Relaxed structures from a DFT study of an O vacancy near the interface of Al2O3 on As-terminated In0.5Ga0.5As(001)

They can include metastable forms and reference structures, such as a clean host or a free molecule. Learned potentials proposed many of the starting structures, and made any amorphous part.

A periodic cell (Al58As56Ga24H4In24O80, charge -2), relaxed in r2SCAN:
246
Lattice="11.849 0 0 0 11.7451 0 -0.5169 -0.4714 31.2563" pbc="T T T"
As 3.932 4.674 0.022
As 1.024 0.617 0.265
As 8.203 7.612 0.3
As 8.787 1.663 0.415
As 10.652 4.694 0.406
H 5.228 5.37 0.38
As 0.637 6.39 0.495
As 3.605 9.362 0.604
As 9.745 9.513 0.682
In 6.348 2.532 1.174
In 5.906 8.639 1.54
In 11.702 2.555 1.56
Ga 2.846 11.483 1.627
Ga 2.64 5.623 1.818
Ga 9.069 5.782 1.913
In -0.021 8.5 1.909
Ga 8.864 11.534 1.889
As 4.399 1.322 2.876
As 7.464 4.18 3.025
As 4.257 7.084 3.123
As 1.468 3.983 3.228
As 1.546 10.057 3.293
As 7.379 10.052 3.251
As 10.277 1.217 3.381
As 10.239 7.171 3.526
Ga 3.023 2.654 4.542
Ga 8.79 2.734 4.62
In 5.82 5.562 4.567
In 5.745 11.596 4.585
Ga 2.93 8.541 4.652
In -0.017 5.513 4.756
Ga 8.743 8.62 4.784
In -0.038 11.463 4.823
As 1.633 1.241 6.14
As 7.398 1.255 6.103
As 4.265 4.127 6.13
As 7.355 7.077 6.134
As 4.24 10.072 6.134
As 10.118 4.154 6.194
As 1.547 7.092 6.154
As 10.13 10.047 6.248
In -0.059 2.674 7.564
In 5.835 2.685 7.626
Ga 2.886 5.612 7.575
Ga 8.756 5.667 7.608
In -0.091 8.532 7.632
In 5.813 8.59 7.605
Ga 2.898 11.509 7.634
Ga 8.756 11.561 7.603
As 4.236 1.236 9.139
As 10.147 1.255 9.064
As 1.491 4.184 9.066
As 7.393 4.207 9.102
As 4.204 7.1 9.066
As 10.109 7.116 9.119
As 1.494 10.049 9.096
As 7.403 10.084 9.088
Ga 2.843 2.731 10.538
Ga 8.79 2.74 10.509
In -0.153 5.606 10.542
Ga 2.837 8.542 10.534
In -0.125 11.526 10.537
In 5.764 5.655 10.571
Ga 8.758 8.635 10.562
In 5.836 11.524 10.608
As 1.43 1.315 11.999
As 7.429 1.337 12.03
As 1.415 7.1 12.006
As 7.351 7.161 12.015
As 4.229 9.985 12.001
As 10.121 4.138 12.058
As 4.169 4.183 12.075
As 10.129 10.107 12.056
Ga 2.832 11.523 13.305
Ga 8.699 5.65 13.404
Ga 8.81 -0.08 13.494
Ga 2.712 5.615 13.493
In -0.142 8.588 13.503
In -0.134 2.718 13.606
In 5.836 2.773 13.552
In 5.793 8.576 13.598
As 4.162 1.193 14.795
As 1.452 10.198 14.828
As 4.034 7.072 14.948
As 9.995 7.096 14.878
As 7.447 10.216 14.904
As 1.401 4.197 15.149
As 7.333 4.38 15.055
As 10.146 1.298 15.173
Ga 8.804 8.726 16.337
Ga 2.873 8.815 16.284
Ga 2.795 2.475 16.408
In 5.65 11.491 16.367
Ga 8.695 2.897 16.467
In 11.537 5.742 16.493
In 5.532 5.679 16.593
In -0.072 11.464 16.625
As 0.771 7.931 17.52
As 6.602 7.929 17.557
H 8.414 0.309 17.755
As 2.114 0.555 17.809
As 7.306 1.344 17.771
As 4.539 3.496 17.762
As 4.683 9.564 17.88
As 10.659 9.42 17.95
As 9.93 4.54 18.262
H 1.097 7.637 18.972
Al 2.966 3.991 19.417
O 9.567 -0.22 19.746
O 1.351 4.696 19.721
O -0.054 2 19.948
Al -0.218 3.788 19.853
O 6.85 5.905 19.896
Al 8.604 5.752 20.013
Al 6.866 7.84 19.971
Al 1.528 1.101 20.078
Al 7.41 1.762 20.199
O 6.903 9.621 20.22
O 4.469 0.363 20.329
Al 10.351 1.092 20.488
O 9.075 2.374 20.522
O 3.752 5.243 20.487
O 8.744 7.517 20.468
Al 8.292 10.692 20.526
O 2.702 2.536 20.608
Al 5.585 10.839 20.634
O 6.035 2.791 20.677
Al 4.441 1.977 20.776
O 7.084 0.184 20.955
Al 5.441 5.691 20.967
Al 2.085 5.909 20.989
O 5.431 7.493 21.155
O 1.099 -0.046 21.308
O 2.598 7.582 21.392
O 11.084 3.921 21.576
O 0.337 6.46 21.552
O 8.696 5.028 21.673
Al 9.844 8.325 21.676
O -0.322 8.969 21.824
O 9.1 9.936 21.904
Al 9.272 3.355 22.026
Al 4.115 8.342 22.021
O 4.699 10.061 22.025
O 10.451 0.803 22.266
Al 6.1 3.497 22.399
Al 1.052 7.914 22.369
Al 0.61 10.47 22.393
O 4.349 2.69 22.487
O 1.943 4.842 22.458
O 7.714 2.643 22.63
Al 0.139 5.06 22.591
Al 2.679 3.29 22.746
Al 8.048 6.018 23.013
O 1.889 9.455 23.041
O 9.36 7.274 23.06
Al 9.668 10.957 23.241
Al 11.378 1.902 23.315
O 1.19 2.525 23.274
Al 4.743 11.034 23.584
O 10.043 3.031 23.668
O 4.066 7.755 23.723
O 5.829 0.806 23.776
O 11.353 10.801 23.825
O 8.417 0.174 24.02
Al 7.368 1.616 24.048
O 1.198 7.326 24.049
O 3.478 0.581 24.1
O 7.079 7.161 24.138
O 6.069 3.227 24.271
O 11.375 5.228 24.269
Al 4.585 2.013 24.441
O 8.295 4.922 24.443
O 6.098 10.086 24.371
O 8.992 9.598 24.539
O 3.184 3.394 24.595
Al 2.538 8.61 24.561
Al 8.772 7.885 24.65
Al 5.387 7.237 24.762
O 3.72 10.025 24.84
Al 9.949 4.302 24.911
O -0.047 1.462 24.979
Al 7.646 10.607 24.988
Al 1.468 2.485 25.178
Al 6.667 4.613 25.169
O 5.134 5.532 25.273
Al 0.79 6.092 25.282
Al -0.181 -0.207 25.408
Al 2.968 -0.222 25.656
Al 3.578 4.7 25.807
O 7.75 1.693 25.898
O 2.461 5.994 25.881
O 1.31 10.825 25.934
O 9.444 7.115 26.004
Al 5.271 9.913 25.994
O 2.403 1.399 26.234
O 0.896 3.822 26.154
O 4.881 2.108 26.276
O 5.325 8.148 26.275
O 2.172 8.521 26.307
O 9.804 3.475 26.449
O 10.257 0.124 26.465
Al 9.403 1.709 26.643
O 7.042 10.333 26.611
O 6.8 4.093 26.809
O 0.233 6.792 26.8
O 4.376 11.214 26.837
Al 6.46 2.343 26.975
Al 10.562 7.619 27.226
O 11.094 9.326 27.245
Al 1.089 9.647 27.349
O 3.337 3.953 27.44
Al 2.073 7.059 27.447
Al 3.383 2.137 27.522
Al 1.07 3.781 27.913
Al 5.18 7.683 28.013
Al 10.55 10.888 27.981
O 3.776 6.635 28.166
Al 9.642 3.757 28.343
Al 7.603 10.104 28.291
O 9.266 2.005 28.385
Al 6.708 4.906 28.379
O 6.552 6.643 28.401
O 0.389 11.216 28.352
O 8.298 8.551 28.451
Al 4.677 -0.42 28.618
O 1.727 2.203 28.558
O 11.311 4.182 28.638
O 1.577 5.466 28.605
O 1.714 8.521 28.649
O 6.774 2.141 28.69
O 4.668 9.237 28.698
O 8.973 11.184 28.671
O 4.332 1.422 28.839
O 8.427 4.984 28.765
O 10.314 6.838 28.815
Al 3.531 5.052 28.985
O 6.459 11.274 29.028
O 5.281 4.247 29.125
Al 8.398 6.923 29.107
O 2.907 11.082 29.123
Al 1.49 0.523 29.346
Al 7.938 0.86 29.332
Al -0.139 5.796 29.361
Al 3.04 9.325 29.554
Al 5.337 2.547 29.832
H 9.574 9.367 30.51

A periodic cell (Al58As56Ga24H4In24O80, charge -1, net moment 1 μB), relaxed in r2SCAN:
246
Lattice="11.849 0 0 0 11.7451 0 -0.5169 -0.4714 31.2563" pbc="T T T"
As 4.041 4.744 0.128
As 0.982 0.686 0.246
As 8.168 7.663 0.278
As 8.419 1.824 0.392
As 10.644 4.725 0.408
H 5.249 5.63 0.381
As 0.644 6.421 0.5
As 3.545 9.348 0.615
As 9.696 9.582 0.657
In 5.956 2.723 1.313
In 5.861 8.679 1.55
In 11.8 2.664 1.6
Ga 2.745 11.459 1.618
Ga 8.735 11.609 1.816
Ga 2.637 5.699 1.877
Ga 9.026 5.83 1.883
In 11.763 8.529 1.905
As 4.253 1.31 2.925
As 7.391 4.26 3.02
As 4.235 7.146 3.168
As 7.337 10.102 3.231
As 10.21 1.279 3.251
As 1.467 4.067 3.279
As 1.473 10.078 3.3
As 10.179 7.203 3.516
Ga 2.951 2.682 4.61
Ga 8.734 2.766 4.567
In 5.781 5.617 4.615
In 5.713 11.629 4.597
Ga 2.878 8.591 4.674
In -0.076 5.575 4.778
Ga 8.703 8.669 4.778
In 11.718 11.529 4.761
As 1.544 1.263 6.137
As 7.368 1.302 6.084
As 4.228 4.159 6.148
As 7.323 7.135 6.145
As 4.196 10.116 6.136
As 10.061 4.173 6.163
As 1.506 7.133 6.165
As 10.091 10.1 6.227
In -0.117 2.716 7.574
In 5.809 2.719 7.636
Ga 2.844 5.646 7.589
Ga 8.717 5.695 7.602
In 5.769 8.634 7.62
In 11.717 8.586 7.631
Ga 2.842 11.543 7.635
Ga 8.716 11.598 7.599
As 4.199 1.263 9.124
As 10.106 1.283 9.064
As 1.45 4.216 9.064
As 7.365 4.239 9.103
As 4.17 7.129 9.066
As 10.078 7.146 9.101
As 1.458 10.082 9.1
As 7.37 10.123 9.084
Ga 2.811 2.759 10.534
Ga 8.759 2.768 10.515
In 11.662 5.644 10.544
Ga 2.804 8.57 10.538
In -0.159 11.559 10.544
In 5.734 5.686 10.575
Ga 8.726 8.66 10.557
In 5.799 11.555 10.61
As 1.408 1.339 11.995
As 7.4 1.361 12.027
As 1.39 7.126 12.006
As 7.329 7.185 12.011
As 4.204 10.005 11.997
As 10.103 10.123 12.05
As 4.144 4.203 12.067
As 10.098 4.164 12.054
Ga 2.81 11.543 13.303
Ga 8.678 5.672 13.405
Ga 8.784 -0.063 13.49
Ga 2.691 5.636 13.491
In -0.165 8.611 13.509
In -0.152 2.744 13.603
In 5.813 2.796 13.554
In 5.771 8.598 13.6
As 4.147 1.207 14.79
As 1.439 10.215 14.828
As 4.019 7.086 14.946
As 9.979 7.11 14.879
As 7.428 10.232 14.902
As 1.389 4.215 15.144
As 7.321 4.395 15.054
As 10.135 1.309 15.159
Ga 8.787 8.74 16.335
Ga 2.86 8.828 16.287
In 5.633 -0.239 16.37
Ga 2.785 2.493 16.403
Ga 8.687 2.903 16.46
In 11.527 5.756 16.492
In 5.52 5.69 16.592
In -0.083 11.481 16.625
As 0.761 7.943 17.519
As 6.593 7.934 17.554
H 8.415 0.306 17.736
As 2.113 0.568 17.8
As 7.309 1.343 17.764
As 4.543 3.494 17.753
As 10.647 9.433 17.944
As 4.68 9.572 17.884
As 9.946 4.523 18.258
H 1.084 7.65 18.971
Al 2.98 3.975 19.42
O 9.574 -0.23 19.744
O 1.367 4.68 19.729
Al -0.202 3.771 19.855
O 6.864 5.888 19.885
O -0.036 1.984 19.956
Al 8.618 5.732 20.004
Al 6.881 7.823 19.966
Al 1.547 1.086 20.081
Al 7.429 1.746 20.192
O 6.916 9.602 20.219
O 4.475 0.346 20.327
Al 10.367 1.076 20.486
O 9.094 2.359 20.519
O 3.77 5.22 20.495
O 8.758 7.496 20.462
Al 8.303 10.674 20.523
O 2.72 2.524 20.63
Al 5.594 10.82 20.62
O 6.053 2.777 20.675
Al 4.463 1.958 20.777
O 7.093 0.168 20.946
Al 5.46 5.672 20.96
Al 2.103 5.885 21
O 5.451 7.472 21.156
O 1.124 -0.068 21.306
O 2.616 7.558 21.401
O 11.103 3.903 21.581
O 0.357 6.437 21.569
O 8.711 5.005 21.662
Al 9.864 8.301 21.667
O -0.299 8.947 21.827
O 9.12 9.912 21.895
Al 9.294 3.338 22.022
Al 4.134 8.32 22.021
O 4.715 10.04 22.02
O 10.472 0.781 22.265
Al 6.125 3.477 22.398
Al 1.07 7.89 22.38
Al 0.639 10.446 22.386
O 4.376 2.662 22.494
O 1.964 4.813 22.467
O 7.736 2.621 22.624
Al 0.163 5.033 22.602
Al 2.695 3.253 22.729
Al 8.063 5.997 23
O 1.912 9.432 23.047
O 9.383 7.245 23.051
Al 9.701 10.932 23.225
Al 11.398 1.877 23.319
O 1.212 2.49 23.282
Al 4.767 11.007 23.577
O 10.064 3.01 23.671
O 4.089 7.737 23.726
O 5.858 0.775 23.773
O 11.382 10.781 23.819
O 8.442 0.134 24.007
Al 7.402 1.58 24.028
O 3.501 0.552 24.101
O 1.221 7.308 24.067
O 7.108 7.134 24.152
O 6.093 3.202 24.273
O 11.412 5.197 24.288
Al 4.61 1.984 24.424
O 8.321 4.902 24.434
O 6.121 10.048 24.364
O 9.029 9.561 24.537
O 3.206 3.359 24.597
Al 8.813 7.848 24.648
Al 2.566 8.589 24.563
Al 5.412 7.223 24.764
O 3.748 10.001 24.844
Al 9.969 4.286 24.909
O -0.033 1.439 24.991
Al 7.676 10.565 24.968
Al 6.687 4.608 25.145
Al 1.5 2.451 25.183
O 5.15 5.516 25.262
Al 0.816 6.075 25.298
Al -0.153 -0.238 25.402
Al 2.995 -0.252 25.657
Al 3.607 4.668 25.797
O 7.809 1.681 25.868
O 2.485 5.956 25.905
O 1.335 10.79 25.934
O 9.502 7.072 25.994
Al 5.3 9.889 25.987
O 2.43 1.362 26.248
O 0.938 3.773 26.184
O 4.914 2.05 26.264
O 5.345 8.126 26.288
O 2.209 8.487 26.314
O 10.29 0.087 26.473
O 9.837 3.461 26.452
Al 9.457 1.686 26.625
O 7.077 10.316 26.599
O 6.811 4.083 26.789
O 0.274 6.749 26.844
Al 6.504 2.326 26.906
O 4.396 11.173 26.851
Al 10.592 7.588 27.236
O 11.128 9.292 27.256
Al 1.121 9.609 27.345
O 3.428 3.915 27.438
Al 3.44 2.097 27.517
Al 2.115 7.026 27.457
Al 1.087 3.73 27.935
Al 5.203 7.658 28.024
Al 10.591 10.859 27.987
O 3.811 6.592 28.202
Al 9.668 3.732 28.328
Al 7.646 10.075 28.273
O 9.315 1.97 28.379
Al 6.736 4.882 28.364
O 6.578 6.617 28.403
O 8.342 8.52 28.419
O 0.431 11.181 28.361
O 6.83 2.105 28.612
O 1.789 2.178 28.579
O 1.634 5.388 28.645
Al 4.714 11.278 28.624
O 11.334 4.149 28.655
O 1.746 8.487 28.654
O 4.691 9.206 28.73
O 9.016 11.153 28.7
O 8.45 4.954 28.762
O 10.335 6.805 28.825
O 4.387 1.389 28.857
Al 3.574 4.983 28.973
O 6.501 11.238 29.015
Al 8.421 6.9 29.097
O 5.342 4.195 29.168
O 2.944 11.064 29.151
Al 1.525 0.499 29.344
Al 7.98 0.837 29.292
Al -0.109 5.767 29.358
Al 3.056 9.302 29.566
Al 5.469 2.474 29.782
H 9.558 9.383 30.483

A periodic cell (Al58As56Ga24H4In24O80, charge +2), relaxed in r2SCAN:
246
Lattice="11.849 0 0 0 11.7451 0 -0.5169 -0.4714 31.2563" pbc="T T T"
As 7.933 2.088 0.218
As 4.111 4.709 0.161
As 0.579 6.525 0.245
As 8.277 7.765 0.193
As 0.932 0.733 0.268
As 10.611 4.815 0.304
H 5.198 5.754 0.365
As 9.687 9.779 0.592
As 3.746 9.535 0.906
In 6.198 8.853 1.43
In -0.027 2.826 1.55
In 5.685 2.981 1.609
Ga 8.571 0.082 1.724
Ga 2.462 5.771 1.664
Ga 9.075 5.953 1.834
In 11.723 8.594 1.795
Ga 2.56 11.626 1.832
As 3.863 7.636 2.617
As 7.378 4.476 3.001
As 4.137 1.396 3.054
As 10.074 1.51 3.084
As 1.427 4.239 3.244
As 1.256 10.206 3.323
As 7.355 10.288 3.252
As 10.171 7.335 3.475
Ga 2.851 2.851 4.639
Ga 8.674 2.922 4.58
Ga 2.726 8.776 4.635
In 5.67 -0.019 4.666
In 11.531 0.042 4.699
In 5.919 5.777 4.717
In 11.726 5.709 4.78
Ga 8.752 8.845 4.76
As 1.442 1.413 6.096
As 7.323 1.451 6.069
As 10.018 4.304 6.146
As 4.167 4.389 6.067
As 1.468 7.265 6.133
As 4.113 10.209 6.106
As 7.332 7.385 6.161
As 10.068 10.279 6.225
Ga 2.762 -0.07 7.602
Ga 8.664 -0.004 7.62
In 5.763 2.903 7.607
In 11.674 2.854 7.61
Ga 2.8 5.819 7.609
Ga 8.687 5.822 7.615
In 11.7 8.744 7.626
In 5.697 8.798 7.665
As 4.145 1.409 9.046
As 1.418 4.356 9.043
As 10.064 1.402 9.068
As 7.326 4.375 9.088
As 4.142 7.25 9.077
As 10.054 7.288 9.065
As 1.427 10.219 9.092
As 7.327 10.267 9.083
Ga 2.774 2.878 10.521
Ga 8.716 2.884 10.524
In 11.624 5.776 10.546
Ga 2.769 8.696 10.549
In 11.649 -0.073 10.563
In 5.742 -0.036 10.596
In 5.7 5.799 10.603
Ga 8.69 8.777 10.559
As 1.387 1.448 11.977
As 7.364 1.47 12.018
As 10.073 4.272 12.033
As 1.362 7.241 11.995
As 7.312 7.289 12.004
As 4.183 10.123 11.975
As 10.075 10.214 12.044
As 4.117 4.292 12.055
Ga 2.782 -0.106 13.298
Ga 8.654 5.763 13.412
Ga 8.747 0.023 13.488
Ga 2.662 5.73 13.481
In -0.198 8.699 13.53
In -0.178 2.842 13.596
In 5.783 2.888 13.572
In 5.748 8.699 13.595
As 4.127 1.279 14.784
As 1.43 10.296 14.819
As 4.007 7.167 14.923
As 9.964 7.178 14.889
As 7.406 10.307 14.899
As 10.121 1.379 15.131
As 1.375 4.3 15.126
As 7.31 4.468 15.053
Ga 8.767 8.81 16.34
Ga 2.843 8.892 16.288
In 5.606 -0.175 16.376
Ga 2.767 2.57 16.392
Ga 8.682 2.959 16.456
In 11.513 5.809 16.505
In -0.099 -0.197 16.616
In 5.492 5.753 16.581
As 0.754 8.002 17.505
As 6.584 7.972 17.552
H 8.415 0.335 17.689
As 7.313 1.377 17.741
As 4.54 3.541 17.732
As 2.112 0.627 17.777
As 10.641 9.496 17.939
As 4.682 9.617 17.887
As 9.972 4.496 18.245
H 1.095 7.728 18.956
Al 2.978 3.936 19.43
O 9.531 -0.277 19.74
O 1.364 4.63 19.762
Al -0.196 3.706 19.866
O 6.852 5.842 19.864
O -0.031 1.916 19.978
Al 8.61 5.676 19.978
Al 6.874 7.77 19.965
Al 1.56 1.024 20.092
Al 7.428 1.699 20.175
O 6.893 9.538 20.249
O 4.423 0.281 20.341
O 8.759 7.437 20.434
Al 10.36 1.009 20.476
O 9.1 2.301 20.508
O 3.767 5.154 20.538
Al 8.273 10.619 20.53
Al 5.551 10.749 20.596
O 2.726 2.484 20.675
O 6.041 2.729 20.668
Al 4.467 1.889 20.79
O 7.054 0.119 20.915
Al 5.459 5.615 20.95
Al 2.095 5.816 21.048
O 5.447 7.404 21.177
O 1.161 -0.155 21.303
O 2.599 7.48 21.472
O 11.107 3.834 21.597
O 8.702 4.933 21.63
O 0.349 6.36 21.642
Al 9.868 8.228 21.641
O -0.294 8.868 21.857
O 9.125 9.838 21.879
Al 9.302 3.279 22.005
O 4.689 9.963 22.022
Al 4.128 8.239 22.051
O 10.486 0.694 22.256
Al 6.133 3.408 22.397
Al 0.669 10.362 22.383
O 4.393 2.568 22.516
O 1.965 4.727 22.507
Al 1.051 7.798 22.468
O 7.739 2.551 22.601
Al 0.167 4.941 22.643
Al 2.691 3.151 22.681
Al 8.042 5.919 22.964
O 9.366 7.162 23.014
O 1.898 9.339 23.119
Al 9.739 10.854 23.189
Al 11.403 1.793 23.317
O 1.227 2.383 23.289
Al 4.767 10.91 23.572
O 10.064 2.925 23.663
O 5.878 0.67 23.764
O 4.086 7.669 23.772
O 11.408 10.717 23.819
O 8.447 0.012 23.953
Al 7.44 1.468 23.963
O 3.51 0.446 24.118
O 7.12 7.046 24.193
O 1.194 7.224 24.187
O 6.098 3.116 24.288
O 11.436 5.088 24.345
Al 4.618 1.884 24.385
O 8.329 4.829 24.406
O 6.11 9.925 24.365
O 3.216 3.256 24.604
Al 8.844 7.748 24.617
Al 2.565 8.5 24.616
O 9.05 9.461 24.553
Al 5.427 7.176 24.795
Al 9.957 4.207 24.891
O 3.755 9.915 24.892
Al 7.679 10.459 24.92
O -0.037 1.376 25.013
Al 6.684 4.57 25.091
Al 1.533 2.366 25.18
O 5.143 5.46 25.259
Al -0.118 -0.318 25.395
Al 0.816 5.939 25.402
Al 2.998 -0.348 25.679
O 7.915 1.625 25.77
Al 3.628 4.569 25.778
O 9.616 6.964 25.923
O 2.506 5.86 25.978
Al 5.304 9.827 26.001
O 1.344 10.684 25.98
O 4.946 1.858 26.228
O 1.006 3.686 26.22
O 2.438 1.263 26.272
O 9.871 3.396 26.446
O 5.366 8.067 26.353
O 2.231 8.377 26.394
O 10.356 -0.001 26.509
Al 9.534 1.614 26.584
O 7.08 10.321 26.576
Al 6.557 2.247 26.718
O 6.804 4.015 26.737
O 4.338 11.006 26.967
O 0.291 6.578 27.074
Al 10.556 7.56 27.23
O 11.183 9.211 27.308
O 3.567 3.775 27.413
Al 1.166 9.503 27.402
Al 3.533 1.957 27.494
Al 2.231 6.913 27.505
Al 1.136 3.572 27.969
Al 10.666 10.798 28.013
Al 5.25 7.562 28.072
Al 7.692 10.003 28.215
Al 9.714 3.656 28.291
Al 6.772 4.759 28.33
O 3.891 6.459 28.266
O 8.368 8.43 28.273
O 6.896 1.923 28.385
O 9.391 1.882 28.371
O 6.615 6.502 28.43
O 0.519 11.056 28.449
O 1.874 2.054 28.624
O -0.47 4.086 28.619
O 8.475 4.85 28.727
O 1.767 5.197 28.663
O 1.805 8.355 28.75
Al 4.747 11.132 28.714
O 9.064 11.071 28.717
O 10.272 6.742 28.781
O 4.439 1.255 28.9
Al 3.655 4.8 28.936
O 4.711 9.039 28.91
Al -0.033 5.793 29.006
Al 8.425 6.819 28.998
O 6.545 11.091 29.053
Al 8.029 0.769 29.194
O 5.445 4.014 29.212
Al 1.604 0.4 29.413
O 3.024 10.919 29.42
Al 5.681 2.269 29.655
Al 3.083 9.132 29.692
H 9.573 9.499 30.414

A periodic cell (Al58As56Ga24H4In24O80), relaxed in r2SCAN:
246
Lattice="11.849 0 0 0 11.7451 0 -0.5169 -0.4714 31.2563" pbc="T T T"
As 0.934 0.738 0.24
As 7.953 2.087 0.209
As 4.164 4.732 0.222
As 8.128 7.748 0.266
As 10.668 4.865 0.424
H 5.271 5.758 0.405
As 0.693 6.527 0.514
As 3.475 9.36 0.645
As 9.612 9.712 0.641
In 11.82 2.773 1.568
In 5.806 8.735 1.559
Ga 2.664 11.481 1.614
Ga 8.535 0.023 1.737
In 5.748 2.953 1.674
Ga 2.645 5.737 1.914
Ga 9.019 5.961 1.879
In 11.705 8.634 1.895
As 4.127 1.325 3.017
As 10.093 1.406 3.112
As 7.403 4.43 3.121
As 4.202 7.213 3.197
As 7.268 10.194 3.213
As 1.437 4.132 3.306
As 1.411 10.151 3.319
As 10.153 7.31 3.53
In 5.675 -0.058 4.647
Ga 8.705 2.85 4.585
Ga 2.869 2.742 4.682
In 5.734 5.736 4.699
Ga 2.825 8.659 4.689
In 11.6 11.643 4.672
In 11.739 5.664 4.785
Ga 8.667 8.777 4.777
As 1.438 1.314 6.134
As 7.34 1.384 6.095
As 4.187 4.226 6.176
As 10.04 4.249 6.168
As 1.473 7.205 6.182
As 7.302 7.249 6.173
As 4.145 10.175 6.155
As 10.055 10.206 6.215
Ga 8.689 -0.062 7.615
In 11.693 2.796 7.604
Ga 2.816 5.723 7.614
Ga 8.691 5.774 7.608
In 11.684 8.682 7.626
Ga 2.776 11.608 7.632
In 5.785 2.8 7.659
In 5.736 8.726 7.656
As 4.156 1.33 9.106
As 10.082 1.354 9.086
As 1.427 4.288 9.075
As 7.352 4.317 9.114
As 4.149 7.203 9.085
As 10.056 7.228 9.092
As 1.424 10.153 9.114
As 7.351 10.207 9.099
Ga 2.789 2.824 10.536
Ga 8.744 2.842 10.535
In 11.64 5.725 10.541
In 5.773 -0.096 10.605
In 11.672 -0.111 10.57
In 5.73 5.772 10.59
Ga 2.785 8.648 10.553
Ga 8.711 8.734 10.566
As 1.401 1.412 12.017
As 7.389 1.427 12.035
As 1.369 7.194 12.004
As 7.33 7.261 12.03
As 4.194 10.098 11.994
As 10.102 4.233 12.059
As 4.147 4.259 12.052
As 10.089 10.188 12.062
Ga 2.811 -0.123 13.326
Ga 8.695 5.74 13.415
Ga 8.775 0.001 13.508
Ga 2.699 5.697 13.452
In -0.179 8.673 13.52
In -0.169 2.803 13.631
In 5.817 2.874 13.557
In 5.789 8.724 13.593
As 4.203 1.256 14.819
As 1.436 10.276 14.819
As 3.999 7.204 14.863
As 9.986 7.167 14.901
As 7.437 10.32 14.95
As 1.411 4.293 15.136
As 7.365 4.424 15.052
As 10.109 1.37 15.187
Ga 2.734 2.505 16.335
Ga 2.878 8.908 16.275
In 5.593 5.875 16.407
Ga 8.796 8.8 16.365
In 5.692 -0.136 16.483
In 11.546 5.808 16.509
In -0.1 -0.226 16.607
Ga 8.681 2.938 16.557
As 0.801 7.989 17.504
As 4.633 3.665 17.635
As 6.6 7.998 17.584
As 2.131 0.611 17.765
As 4.679 9.618 17.879
H 8.398 0.447 17.96
As 7.281 1.477 17.963
As 10.688 9.472 17.957
As 10.014 4.501 18.227
H 1.137 7.706 18.954
Al 2.886 3.811 19.285
O 9.657 -0.262 19.717
O 1.371 4.611 19.687
Al 5.48 4.706 19.72
O 6.899 5.693 19.668
Al -0.189 3.728 19.865
Al 8.634 5.68 19.933
O 0.013 1.948 19.969
Al 6.884 7.814 20.017
Al 1.568 1.024 20.07
O 6.97 9.655 20.132
O 3.819 5.007 20.345
O 4.663 0.422 20.389
O 8.742 7.436 20.377
Al 10.429 1.026 20.5
Al 7.47 1.855 20.517
O 9.206 2.348 20.531
O 2.765 2.42 20.522
Al 8.364 10.681 20.492
O 5.962 3.1 20.652
Al 5.69 10.822 20.699
Al 4.46 1.993 20.894
O 7.193 0.178 21.036
Al 2.246 5.793 20.959
O 5.703 7.505 21.25
O 1.137 -0.165 21.253
O 2.749 7.463 21.384
O 0.476 6.364 21.512
O 11.165 3.887 21.601
O 8.72 4.951 21.574
Al 9.829 8.208 21.642
O -0.299 8.828 21.806
O 9.148 9.847 21.844
Al 9.371 3.358 22.006
Al 4.315 8.189 21.999
O 4.74 10.01 22.013
O 10.533 0.702 22.266
Al 1.155 7.822 22.318
Al 0.624 10.354 22.344
O 7.668 2.513 22.427
O 2.065 4.771 22.454
O 4.414 2.717 22.559
Al 6.182 3.669 22.556
Al 0.263 5.011 22.595
Al 2.739 3.263 22.914
Al 7.873 5.862 22.925
O 9.233 7.157 22.974
O 1.914 9.376 23.013
Al 9.71 10.808 23.215
Al 11.423 1.822 23.319
O 1.239 2.464 23.332
Al 4.766 10.94 23.571
O 5.867 0.706 23.735
O 10.058 2.933 23.65
O 4.114 7.701 23.741
O 11.389 10.67 23.805
O 8.442 0.028 23.948
Al 7.431 1.501 23.946
O 1.263 7.245 24.03
O 3.514 0.515 24.119
O -0.344 5.116 24.288
O 7.093 6.98 24.348
Al 4.66 1.904 24.45
O 6.216 3.074 24.359
O 8.431 4.846 24.396
O 6.118 9.98 24.367
Al 2.591 8.546 24.524
O 9.024 9.437 24.501
Al 8.802 7.701 24.626
O 3.231 3.287 24.683
Al 5.378 7.148 24.817
O 3.752 9.96 24.845
Al 10.022 4.245 24.887
Al 7.691 10.463 24.937
O -0.023 1.345 24.984
Al 6.737 4.687 25.03
Al 1.503 2.345 25.255
O 5.104 5.438 25.283
Al 0.83 6.09 25.302
Al -0.144 -0.342 25.375
Al 3.014 -0.316 25.674
O 7.919 1.635 25.768
Al 3.62 4.601 25.861
O 1.351 10.721 25.932
O 2.468 5.862 25.952
O 9.603 6.988 25.954
Al 5.316 9.827 25.987
O 2.458 1.272 26.312
O 4.944 1.963 26.269
O 0.957 3.628 26.278
O 5.311 8.076 26.335
O 2.221 8.404 26.288
O 9.904 3.409 26.435
O 10.32 0.003 26.467
Al 9.528 1.63 26.581
O 7.111 10.246 26.583
Al 6.582 2.361 26.692
O 6.857 4.123 26.703
O 0.306 6.689 26.894
O 4.412 11.087 26.88
Al 10.607 7.534 27.247
O 11.161 9.233 27.264
Al 1.149 9.531 27.327
O 3.505 3.831 27.486
Al 2.149 6.959 27.469
Al 3.51 2.012 27.553
Al 1.108 3.632 28.01
Al 10.637 10.805 27.987
Al 5.216 7.603 28.065
O 3.843 6.506 28.249
Al 7.7 10.004 28.244
Al 9.706 3.681 28.275
Al 6.778 4.836 28.313
O 9.388 1.906 28.355
O 6.912 2.019 28.367
O 6.605 6.57 28.436
O 8.416 8.452 28.376
O 0.473 11.112 28.383
O 1.864 2.11 28.647
O 1.796 8.432 28.647
Al 4.762 11.203 28.645
O 11.353 4.078 28.71
O 8.485 4.892 28.746
O 1.682 5.277 28.72
O 9.057 11.099 28.709
O 10.358 6.745 28.842
O 4.716 9.143 28.802
O 4.471 1.319 28.909
Al 3.631 4.878 28.994
O 6.558 11.163 29.001
Al 8.453 6.844 29.093
Al 8.002 0.798 29.167
O 5.448 4.089 29.199
O 2.985 11.026 29.192
Al 1.557 0.438 29.358
Al -0.087 5.707 29.373
Al 3.067 9.265 29.587
Al 5.706 2.346 29.657
H 9.521 9.439 30.468
